Relaxed surfaces of VMnSi4 (P6422)

Miller indices refer to the conventional cell with roughly a = 4.4 Å, c = 12.7 Å. A slab's termination, or an adsorbate's site, needn't be the most stable one. Unless it was free, the lattice is the bulk crystal's, which may come from another functional.

A (0001) slab (3 Mn, 12 Si and 3 V atoms), relaxed in r2SCAN with the first 6 atoms held:
18
Lattice="4.3949 0 0 -2.1975 3.8061 0 0 0 25.1192" pbc="T T F"
Mn 2.197 0 11.504
Si 0 1.25 11.504
Si 2.197 2.556 11.504
Si 3.288 0.639 13.616
V 1.099 1.903 13.616
Si -1.09 3.167 13.616
Si 3.292 0.67 7.216
Si -1.094 3.136 7.216
Mn 1.099 1.903 7.481
Si 1.092 0.609 9.387
V -1.099 1.903 9.42
Si 1.105 3.197 9.387
Si 1.081 0.634 15.733
Mn -1.099 1.903 15.712
Si 1.116 3.172 15.733
V 2.197 0 17.778
Si -0.037 1.298 17.842
Si 2.235 2.508 17.842

A (11-22) slab (15 Mn, 60 Si and 15 V atoms), relaxed in r2SCAN:
90
Lattice="7.6122 0 0 0 13.4116 0 0 0 23.5872" pbc="T T F"
Si 0.501 2.379 7.288
Si 3.176 2.389 7.257
Si 6.948 9.022 7.264
Si 4.424 9.051 7.3
V 1.888 9.039 7.358
Si 1.433 0.149 7.546
Si 2.424 6.641 7.499
Si 5.356 6.755 7.473
Mn 5.701 2.45 7.581
Si 6.286 13.397 7.581
V 3.834 0.064 7.659
Si 4.358 4.502 7.796
Si 3.231 11.103 7.784
Si 6.987 4.458 7.865
Mn 0.049 6.826 7.864
V 1.849 4.37 7.958
Si 0.585 11.003 7.962
Mn 5.7 11.001 8.12
Si 6.995 1.634 9.338
Si 3.157 8.273 9.319
Mn 1.903 1.693 9.394
Si 4.429 1.667 9.384
V 5.693 8.345 9.421
Si 0.632 8.386 9.453
Si 2.55 12.685 9.646
Si 1.278 6.021 9.726
Mn 3.83 5.957 9.727
Si 6.373 6.009 9.688
V 0.044 12.692 9.652
Si 5.079 12.7 9.709
Si 0.606 3.671 10.008
Si 3.174 3.666 10.026
V 5.696 3.685 10.026
Si 4.362 10.346 9.978
Mn 1.882 10.336 10.078
Si 6.949 10.354 10.071
Si 0.621 0.907 11.449
Si 3.18 0.91 11.427
Mn 5.721 0.932 11.419
V 1.91 7.616 11.476
Si 4.432 7.628 11.468
Si 6.977 7.609 11.478
Si 2.567 5.266 11.794
Si 5.09 5.266 11.794
Mn 7.603 5.266 11.794
Si 1.286 11.971 11.794
V 3.807 11.971 11.794
Si 6.34 11.971 11.794
V 1.91 2.915 12.111
Si 4.432 2.903 12.119
Si 6.977 2.922 12.109
Si 0.621 9.624 12.139
Si 3.18 9.622 12.16
Mn 5.721 9.599 12.168
Mn 1.882 0.195 13.509
Si 6.949 0.177 13.516
Si 4.362 0.185 13.609
V 5.696 6.847 13.561
Si 0.606 6.86 13.579
Si 3.174 6.866 13.561
Si 1.278 4.51 13.861
Si 6.373 4.522 13.899
Mn 3.83 4.574 13.86
Si 5.079 11.243 13.878
V 0.044 11.25 13.936
Si 2.55 11.258 13.941
Si 0.632 2.146 14.134
V 5.693 2.187 14.166
Mn 1.903 8.838 14.193
Si 4.429 8.864 14.204
Si 6.995 8.897 14.25
Si 3.157 2.258 14.268
Mn 5.7 12.942 15.467
V 1.849 6.161 15.63
Si 0.585 12.939 15.625
Mn 0.049 3.705 15.723
Si 6.987 6.073 15.722
Si 4.358 6.029 15.791
Si 3.231 12.84 15.804
V 3.834 10.467 15.929
Mn 5.701 8.081 16.006
Si 1.433 10.383 16.041
Si 6.286 10.546 16.006
Si 5.356 3.776 16.115
Si 2.424 3.89 16.088
V 1.888 1.492 16.229
Si 4.424 1.48 16.287
Si 6.948 1.509 16.323
Si 3.176 8.142 16.33
Si 0.501 8.152 16.299

A (11-21) slab (15 Mn, 60 Si and 15 V atoms), relaxed in r2SCAN with the first 36 atoms held:
90
Lattice="7.6122 0 0 3.8061 12.8602 0 0 0 25.0332" pbc="T T F"
Mn 3.806 5.491 10.528
Si 6.362 5.491 10.528
Si 8.862 5.491 10.528
Mn 1.903 1.142 10.889
Si 4.431 1.139 10.905
Si 6.987 1.145 10.873
Si 3.167 3.224 11.241
V 5.709 3.223 11.249
Si 8.251 3.221 11.258
V 3.806 11.734 11.61
Si 6.334 11.734 11.61
Si 8.891 11.734 11.61
Si 4.445 7.386 11.963
Si 6.973 7.383 11.98
V 9.515 7.384 11.971
Si 3.181 9.462 12.348
Mn 5.709 9.465 12.332
Si 8.237 9.468 12.316
Si 2.556 5.116 12.693
Si 5.056 5.116 12.693
Mn 7.612 5.116 12.693
Si 3.181 0.769 13.038
Si 0.625 0.764 13.07
Mn 5.709 0.767 13.054
V 1.903 2.847 13.415
Si 4.445 2.846 13.423
Si 6.973 2.849 13.406
Si 5.085 11.358 13.775
V 7.612 11.358 13.775
Si 10.14 11.358 13.775
Si 3.167 7.007 14.145
V 5.709 7.009 14.136
Si 8.251 7.01 14.128
Si 4.431 9.092 14.481
Si 6.987 9.087 14.513
Mn 9.515 9.09 14.497
Si 6.36 12.252 7.148
Si 8.844 12.784 7.233
V 3.79 12.491 7.304
Si 4.405 8.126 7.642
Si 6.941 8.098 7.627
V 9.477 8.141 7.689
Si 3.19 10.227 7.879
Si 8.163 10.222 7.97
Si 5.323 5.854 8.214
Mn 5.688 10.161 8.163
Si 2.417 5.792 8.253
Si 0.534 1.555 8.644
Mn 7.644 5.998 8.57
Si 3.218 1.519 8.667
Mn 5.693 1.529 8.897
Si 4.397 3.646 8.929
Si 6.984 3.652 8.969
V 1.875 3.59 9.067
V 7.6 12.111 9.446
Si 10.135 12.093 9.388
Si 5.065 12.154 9.4
Si 3.15 7.699 9.755
V 5.685 7.758 9.838
Si 8.239 7.802 9.864
Si 4.374 9.849 10.109
Si 6.947 9.848 10.174
Mn 9.488 9.84 10.171
Si 8.885 4.736 14.848
Mn 3.835 4.786 14.839
Si 6.382 4.767 14.866
Mn 1.906 0.427 15.19
Si 4.413 0.392 15.237
Si 6.983 0.4 15.198
Si 8.266 2.449 15.518
V 5.716 2.498 15.543
Si 3.18 2.551 15.617
V 3.803 10.987 15.964
Si 8.951 10.947 16.124
Si 6.27 10.961 16.119
V 9.462 6.657 16.304
Si 6.99 6.601 16.404
Mn 5.672 8.619 16.387
Si 4.356 6.575 16.457
Si 3.138 8.747 16.708
Si 8.114 8.75 16.684
Mn 7.662 4.256 16.807
Mn 5.735 0.211 17.145
Si 2.431 4.478 17.123
Si 5.342 4.393 17.153
Si 0.663 0.012 17.39
Si 7.064 12.855 17.398
V 1.928 2.122 17.682
Si 4.426 2.134 17.71
Si 7.015 2.156 17.736

A (11-20) slab (15 Mn, 60 Si and 15 V atoms), relaxed in r2SCAN with the first 24 atoms held:
90
Lattice="7.6122 0 0 0 12.671 0 0 0 25.5473" pbc="T T F"
Si 1.279 0 11.675
V 3.806 0 11.675
Si 6.334 0 11.675
Si 1.25 6.336 11.675
Mn 3.806 6.336 11.675
Si 6.362 6.336 11.675
Mn 1.903 2.112 12.774
Si 4.431 2.112 12.79
Si 6.987 2.112 12.757
Si 0.639 4.224 12.782
Si 3.167 4.224 12.765
V 5.709 4.224 12.774
V 1.903 8.447 12.774
Si 4.445 8.447 12.765
Si 6.973 8.447 12.782
Si 0.625 10.559 12.757
Si 3.181 10.559 12.79
Mn 5.709 10.559 12.774
V 0 0 13.872
Si 2.528 0 13.872
Si 5.085 0 13.872
Mn 0 6.336 13.872
Si 2.556 6.336 13.872
Si 5.056 6.336 13.872
Si 1.251 0.254 7.199
Si 6.361 12.417 7.199
V 3.806 0 7.298
Si 4.444 2.1 8.263
Si 7.085 2.103 8.334
Si 3.215 4.156 8.33
Si 4.398 8.515 8.33
Si 0.527 10.569 8.334
Si 3.168 10.571 8.263
V 5.753 4.181 8.423
Si 0.689 4.253 8.365
Si 6.924 8.418 8.365
V 1.859 8.49 8.423
Mn 1.924 2.118 8.55
Mn 5.689 10.553 8.55
Si 2.419 6.299 9.338
Si 5.193 6.372 9.338
Si 5.075 0.025 9.435
Si 2.537 12.646 9.435
V 0 0 9.482
Mn 0 6.336 9.56
Si 3.231 2.106 10.522
Si 4.464 4.25 10.545
Si 3.148 8.421 10.545
Si 4.381 10.565 10.522
Si 0.657 2.111 10.588
Mn 5.736 2.094 10.579
V 1.924 4.223 10.588
Si 6.982 4.206 10.576
V 5.688 8.448 10.588
Si 0.63 8.466 10.576
Mn 1.876 10.577 10.579
Si 6.955 10.56 10.588
Mn 5.719 2.131 14.949
Mn 1.893 10.54 14.949
Si 0.645 2.094 14.99
Si 3.205 2.122 14.954
V 1.926 4.241 14.962
Si 4.46 4.218 14.975
Si 7.018 4.231 15.011
Si 0.594 8.44 15.011
V 5.686 8.43 14.962
Si 3.153 8.453 14.975
Si 4.407 10.549 14.954
Si 6.968 10.577 14.99
Mn 3.806 6.336 16.037
V 3.806 0 16.092
Si 1.258 6.296 16.093
Si 6.354 6.375 16.093
Si 6.275 0.026 16.269
Si 1.337 12.645 16.269
Mn 1.972 2.224 16.908
Mn 5.64 10.447 16.908
V 5.782 4.204 17.147
V 1.83 8.467 17.147
Si 4.523 2.066 17.198
Si 7.138 2.083 17.185
Si 3.26 4.257 17.22
Si 4.352 8.414 17.22
Si 0.475 10.588 17.185
Si 3.09 10.605 17.198
Si 0.686 4.214 17.316
Si 6.926 8.457 17.316
Mn 0 6.336 18.022
Si 5.068 6.21 18.335
Si 2.544 6.461 18.335
